Relaxed structures from a DFT study of SiI3 adsorbed on Co/Si-terminated CoSi(100) precovered with 7.7 O per nm²

They can include metastable forms and reference structures, such as a clean host or a free molecule. Learned potentials proposed many of the starting structures, and made any amorphous part.

A slab (Co48I3O9Si49), relaxed in rev-vdW-DF2 with the first 48 atoms held:
109
Lattice="12.4992 0 0 -3.1248 9.3744 0 0 0 25" pbc="T T F"
Co 0 2.219 6
Co 6.25 2.219 6
Co 3.125 5.344 6
Co 9.374 5.344 6
Co 0 8.469 6
Co 6.25 8.469 6
Si 0.983 0 6.055
Si 7.232 0 6.055
Si 4.107 3.125 6.055
Si 10.357 3.125 6.055
Si 0.983 6.25 6.055
Si 7.232 6.25 6.055
Si 4.687 0.58 6.874
Si 10.937 0.58 6.874
Co 2.468 1.562 6.929
Co 8.718 1.562 6.929
Si 1.562 3.704 6.874
Si 7.812 3.704 6.874
Co -0.657 4.687 6.929
Co 5.593 4.687 6.929
Si -1.562 6.829 6.874
Si 4.687 6.829 6.874
Co 2.468 7.812 6.929
Co 8.718 7.812 6.929
Co 4.687 2.468 8.21
Co 10.937 2.468 8.21
Co 1.562 5.593 8.21
Co 7.812 5.593 8.21
Co -1.562 8.718 8.21
Co 4.687 8.718 8.21
Si 0.58 1.562 8.264
Si 6.829 1.562 8.264
Si 3.704 4.687 8.264
Si 9.954 4.687 8.264
Si 0.58 7.812 8.264
Si 6.829 7.812 8.264
Co 5.344 0 9.139
Co 11.594 0 9.139
Si 3.125 0.983 9.084
Si 9.374 0.983 9.084
Co 2.219 3.125 9.139
Co 8.469 3.125 9.139
Si 0 4.107 9.084
Si 6.25 4.107 9.084
Co -0.906 6.25 9.139
Co 5.344 6.25 9.139
Si 3.125 7.232 9.084
Si 9.374 7.232 9.084
Si 0.977 0.038 10.443
Co 0.013 2.24 10.398
Co 6.263 2.235 10.424
Co 3.14 5.343 10.406
Co 9.37 5.341 10.391
Si 0.984 6.269 10.438
Co 0.045 8.507 10.416
Co 6.245 8.502 10.373
Si 7.244 0.05 10.51
Si 4.126 3.126 10.513
Si 10.348 3.098 10.516
Si 7.232 6.263 10.545
Si -1.59 6.803 11.249
Si 10.889 0.495 11.349
Si 4.766 0.576 11.34
Si 1.558 3.72 11.301
Si 7.776 3.681 11.315
Co -0.663 4.663 11.312
Si 4.75 6.816 11.261
Co 2.454 7.837 11.299
Co 2.462 1.585 11.372
Co 5.644 4.687 11.399
Co 8.671 7.79 11.354
Co 8.707 1.543 11.529
Co -1.592 8.691 12.441
Co 1.508 5.664 12.542
Co 4.638 8.601 12.55
Co 11.126 2.41 12.61
Co 4.587 2.362 12.65
Si 3.65 4.662 12.671
Co 8.077 5.585 12.655
Si 0.528 7.809 12.749
Si 0.767 1.599 12.886
Si 10.191 4.651 12.9
Si 6.835 1.53 13.341
Si 3.081 7.086 13.347
Co 11.762 0.148 13.438
Co 8.533 3.333 13.4
Co -0.97 6.37 13.438
Si 0.094 4.145 13.518
Co 5.113 6.175 13.529
Si 9.5 7.256 13.51
Si 3.105 1.023 13.576
Co 2.172 3.337 13.646
Co 2.377 9.19 13.619
Si 9.405 1.125 13.713
Si 6.912 7.436 13.74
Si 6.279 4.419 13.8
O 6.036 8.867 13.989
O 5.864 2.827 14.113
O 0.515 8.907 14.197
O 1.724 1.498 14.447
O 10.834 1.495 14.444
O -1.266 4.687 14.435
O 7.778 4.688 14.485
O 8.1 1.78 14.556
O 8.312 7.853 14.652
Si 4.557 6.232 15.598
I 2.819 4.296 16.081
I 3.1 8.549 16.057
I 5.938 6.205 17.644

A slab (Co48I3O9Si49), relaxed in rev-vdW-DF2 with the first 48 atoms held:
109
Lattice="12.4992 0 0 -3.1248 9.3744 0 0 0 25" pbc="T T F"
Co 0 2.219 6
Co 6.25 2.219 6
Co 3.125 5.344 6
Co 9.374 5.344 6
Co 0 8.469 6
Co 6.25 8.469 6
Si 0.983 0 6.055
Si 7.232 0 6.055
Si 4.107 3.125 6.055
Si 10.357 3.125 6.055
Si 0.983 6.25 6.055
Si 7.232 6.25 6.055
Si 4.687 0.58 6.874
Si 10.937 0.58 6.874
Co 2.468 1.562 6.929
Co 8.718 1.562 6.929
Si 1.562 3.704 6.874
Si 7.812 3.704 6.874
Co -0.657 4.687 6.929
Co 5.593 4.687 6.929
Si -1.562 6.829 6.874
Si 4.687 6.829 6.874
Co 2.468 7.812 6.929
Co 8.718 7.812 6.929
Co 4.687 2.468 8.21
Co 10.937 2.468 8.21
Co 1.562 5.593 8.21
Co 7.812 5.593 8.21
Co -1.562 8.718 8.21
Co 4.687 8.718 8.21
Si 0.58 1.562 8.264
Si 6.829 1.562 8.264
Si 3.704 4.687 8.264
Si 9.954 4.687 8.264
Si 0.58 7.812 8.264
Si 6.829 7.812 8.264
Co 5.344 0 9.139
Co 11.594 0 9.139
Si 3.125 0.983 9.084
Si 9.374 0.983 9.084
Co 2.219 3.125 9.139
Co 8.469 3.125 9.139
Si 0 4.107 9.084
Si 6.25 4.107 9.084
Co -0.906 6.25 9.139
Co 5.344 6.25 9.139
Si 3.125 7.232 9.084
Si 9.374 7.232 9.084
Co -0.022 2.214 10.42
Co 6.275 2.22 10.416
Co 3.155 5.34 10.388
Si 1.003 6.247 10.411
Co 0.033 8.496 10.434
Co 6.271 8.531 10.383
Si 0.97 0.019 10.474
Si 7.26 0.064 10.511
Si 4.125 3.094 10.483
Si 10.326 3.082 10.546
Co 9.376 5.339 10.451
Si 7.234 6.307 10.457
Si 4.778 0.561 11.33
Si 1.553 3.697 11.296
Co -0.654 4.633 11.288
Co 5.578 4.662 11.298
Si -1.543 6.795 11.257
Si 4.788 6.802 11.263
Co 2.483 7.818 11.275
Co 8.695 7.831 11.335
Si 10.898 0.554 11.387
Co 2.448 1.567 11.383
Si 7.73 3.662 11.416
Co 8.719 1.564 11.569
Co 1.604 5.643 12.495
Co 7.74 5.689 12.502
Co -1.62 8.633 12.51
Co 4.646 8.589 12.53
Co 4.603 2.353 12.625
Si 0.584 7.752 12.646
Si 3.712 4.625 12.656
Co 11.107 2.563 12.766
Si 9.976 4.745 12.785
Si 0.769 1.622 12.908
Si 3.161 7.068 13.33
Si 6.798 1.521 13.403
Co -0.753 6.198 13.368
Co 11.767 0.203 13.47
Co 8.531 3.354 13.544
Si 0.135 4.166 13.476
Co 5.238 6.068 13.527
Si 9.375 7.263 13.506
Si 3.129 1.057 13.57
Co 2.214 3.338 13.64
Co 2.337 9.154 13.574
Si 9.337 1.102 13.737
Si 6.896 7.434 13.826
O 6.007 8.835 14.011
O 5.83 2.824 14.08
Si 6.473 4.397 14.1
O 0.381 8.845 14.067
O 10.086 5.883 14.224
O 1.749 1.509 14.458
O 10.765 1.503 14.457
O 8.023 1.656 14.622
O 8.287 7.889 14.697
O 7.802 4.343 15.017
Si 4.563 6.167 15.576
I 2.997 8.454 16.017
I 2.852 4.252 16.078
I 5.905 6.26 17.645

A slab (Co48I3O9Si49), relaxed in rev-vdW-DF2 with the first 48 atoms held:
109
Lattice="12.4992 0 0 -3.1248 9.3744 0 0 0 25" pbc="T T F"
Co 0 2.219 6
Co 6.25 2.219 6
Co 3.125 5.344 6
Co 9.374 5.344 6
Co 0 8.469 6
Co 6.25 8.469 6
Si 0.983 0 6.055
Si 7.232 0 6.055
Si 4.107 3.125 6.055
Si 10.357 3.125 6.055
Si 0.983 6.25 6.055
Si 7.232 6.25 6.055
Si 4.687 0.58 6.874
Si 10.937 0.58 6.874
Co 2.468 1.562 6.929
Co 8.718 1.562 6.929
Si 1.562 3.704 6.874
Si 7.812 3.704 6.874
Co -0.657 4.687 6.929
Co 5.593 4.687 6.929
Si -1.562 6.829 6.874
Si 4.687 6.829 6.874
Co 2.468 7.812 6.929
Co 8.718 7.812 6.929
Co 4.687 2.468 8.21
Co 10.937 2.468 8.21
Co 1.562 5.593 8.21
Co 7.812 5.593 8.21
Co -1.562 8.718 8.21
Co 4.687 8.718 8.21
Si 0.58 1.562 8.264
Si 6.829 1.562 8.264
Si 3.704 4.687 8.264
Si 9.954 4.687 8.264
Si 0.58 7.812 8.264
Si 6.829 7.812 8.264
Co 5.344 0 9.139
Co 11.594 0 9.139
Si 3.125 0.983 9.084
Si 9.374 0.983 9.084
Co 2.219 3.125 9.139
Co 8.469 3.125 9.139
Si 0 4.107 9.084
Si 6.25 4.107 9.084
Co -0.906 6.25 9.139
Co 5.344 6.25 9.139
Si 3.125 7.232 9.084
Si 9.374 7.232 9.084
Co -0.011 2.223 10.437
Co 6.285 2.208 10.41
Co 3.152 5.345 10.383
Si 0.992 6.258 10.437
Si 7.234 6.311 10.448
Co 0.035 8.492 10.432
Co 6.27 8.523 10.386
Si 0.978 0.007 10.47
Si 7.257 0.043 10.51
Si 4.139 3.09 10.454
Si 10.329 3.094 10.534
Co 9.379 5.347 10.469
Si 4.789 0.531 11.336
Co 2.499 1.563 11.318
Si 1.568 3.708 11.265
Co 5.571 4.651 11.285
Si -1.53 6.816 11.277
Si 4.793 6.784 11.27
Co 2.472 7.806 11.299
Co 8.71 7.824 11.332
Si 10.89 0.536 11.399
Si 7.728 3.643 11.419
Co -0.662 4.673 11.367
Co 8.697 1.535 11.572
Co 1.574 5.598 12.503
Co 7.675 5.676 12.485
Co 4.635 8.566 12.538
Co -1.58 8.672 12.526
Co 4.635 2.328 12.559
Si 3.696 4.57 12.641
Si 0.712 1.632 12.73
Co 11.033 2.547 12.692
Si 9.94 4.727 12.736
Si 0.58 7.81 12.762
Si 3.163 6.998 13.326
Si 6.831 1.454 13.391
Co 11.826 0.22 13.497
Si 3.066 1.047 13.516
Co 2.265 3.106 13.531
Co 8.54 3.313 13.537
Co 5.228 6.003 13.529
Co -0.701 6.256 13.536
Si 9.357 7.352 13.487
Si 0.197 3.996 13.578
Co 2.377 9.068 13.634
Si 9.369 1.087 13.753
Si 6.862 7.38 13.902
O 5.838 2.747 14.045
O 6.02 8.813 13.983
Si 6.465 4.327 14.068
O 9.981 5.896 14.065
O 0.498 8.99 14.238
O 10.803 1.492 14.461
O 8.036 1.612 14.63
O 8.261 7.837 14.732
O -0.352 4.891 14.807
O 7.79 4.302 14.991
Si 4.506 5.948 15.563
I 2.812 3.909 15.945
I 3.032 8.281 16.05
I 5.766 5.902 17.683

A slab (Co48O9Si48), relaxed in rev-vdW-DF2 with the first 48 atoms held:
105
Lattice="12.4992 0 0 -3.1248 9.3744 0 0 0 25" pbc="T T F"
Co 0 2.219 6
Co 6.25 2.219 6
Co 3.125 5.344 6
Co 9.374 5.344 6
Co 0 8.469 6
Co 6.25 8.469 6
Si 0.983 0 6.055
Si 7.232 0 6.055
Si 4.107 3.125 6.055
Si 10.357 3.125 6.055
Si 0.983 6.25 6.055
Si 7.232 6.25 6.055
Si 4.687 0.58 6.874
Si 10.937 0.58 6.874
Co 2.468 1.562 6.929
Co 8.718 1.562 6.929
Si 1.562 3.704 6.874
Si 7.812 3.704 6.874
Co -0.657 4.687 6.929
Co 5.593 4.687 6.929
Si -1.562 6.829 6.874
Si 4.687 6.829 6.874
Co 2.468 7.812 6.929
Co 8.718 7.812 6.929
Co 4.687 2.468 8.21
Co 10.937 2.468 8.21
Co 1.562 5.593 8.21
Co 7.812 5.593 8.21
Co -1.562 8.718 8.21
Co 4.687 8.718 8.21
Si 0.58 1.562 8.264
Si 6.829 1.562 8.264
Si 3.704 4.687 8.264
Si 9.954 4.687 8.264
Si 0.58 7.812 8.264
Si 6.829 7.812 8.264
Co 5.344 0 9.139
Co 11.594 0 9.139
Si 3.125 0.983 9.084
Si 9.374 0.983 9.084
Co 2.219 3.125 9.139
Co 8.469 3.125 9.139
Si 0 4.107 9.084
Si 6.25 4.107 9.084
Co -0.906 6.25 9.139
Co 5.344 6.25 9.139
Si 3.125 7.232 9.084
Si 9.374 7.232 9.084
Si 0.982 0.033 10.438
Co 0.017 2.25 10.391
Co 6.249 2.231 10.394
Co 9.37 5.347 10.386
Co 3.118 5.353 10.407
Co 0.048 8.508 10.417
Co 6.242 8.487 10.369
Si 4.109 3.125 10.536
Si 10.358 3.109 10.508
Si 0.975 6.27 10.472
Si 7.229 0.075 10.565
Si 7.212 6.273 10.569
Si 4.711 6.84 11.235
Si 10.884 0.498 11.332
Si 4.758 0.617 11.319
Co 2.458 1.567 11.345
Si 7.76 3.64 11.311
Si 1.545 3.733 11.298
Co -0.668 4.681 11.325
Si -1.593 6.815 11.259
Co 2.453 7.811 11.336
Co 8.708 7.808 11.283
Co 5.633 4.634 11.406
Co 8.784 1.544 11.46
Co -1.586 8.715 12.462
Co 11.139 2.431 12.6
Co 8.039 5.577 12.602
Co 1.518 5.692 12.604
Co 4.652 8.629 12.581
Co 4.567 2.428 12.698
Si 3.633 4.733 12.706
Si 0.533 7.82 12.843
Si 0.75 1.565 12.886
Si 10.156 4.634 12.915
Co 5.173 6.257 13.341
Co 11.683 0.165 13.411
Co 8.446 3.352 13.377
Si 9.377 7.285 13.449
Co 2.414 9.297 13.377
Si 3.104 0.981 13.544
Co 2.132 3.307 13.492
Si 0.077 4.175 13.544
Co -1.048 6.418 13.456
Si 3.12 7.132 13.514
Si 9.196 1.159 13.691
Si 6.176 4.45 13.784
O 0.636 8.942 14.244
O 10.687 1.52 14.328
Si 6.585 7.513 14.336
O 5.807 8.988 14.303
Si 6.408 1.526 14.416
O 1.777 1.572 14.437
O -1.309 4.727 14.435
O 7.7 4.737 14.412
O 5.612 3.013 14.495
O 8.2 7.926 14.623
O 8.012 1.95 14.684
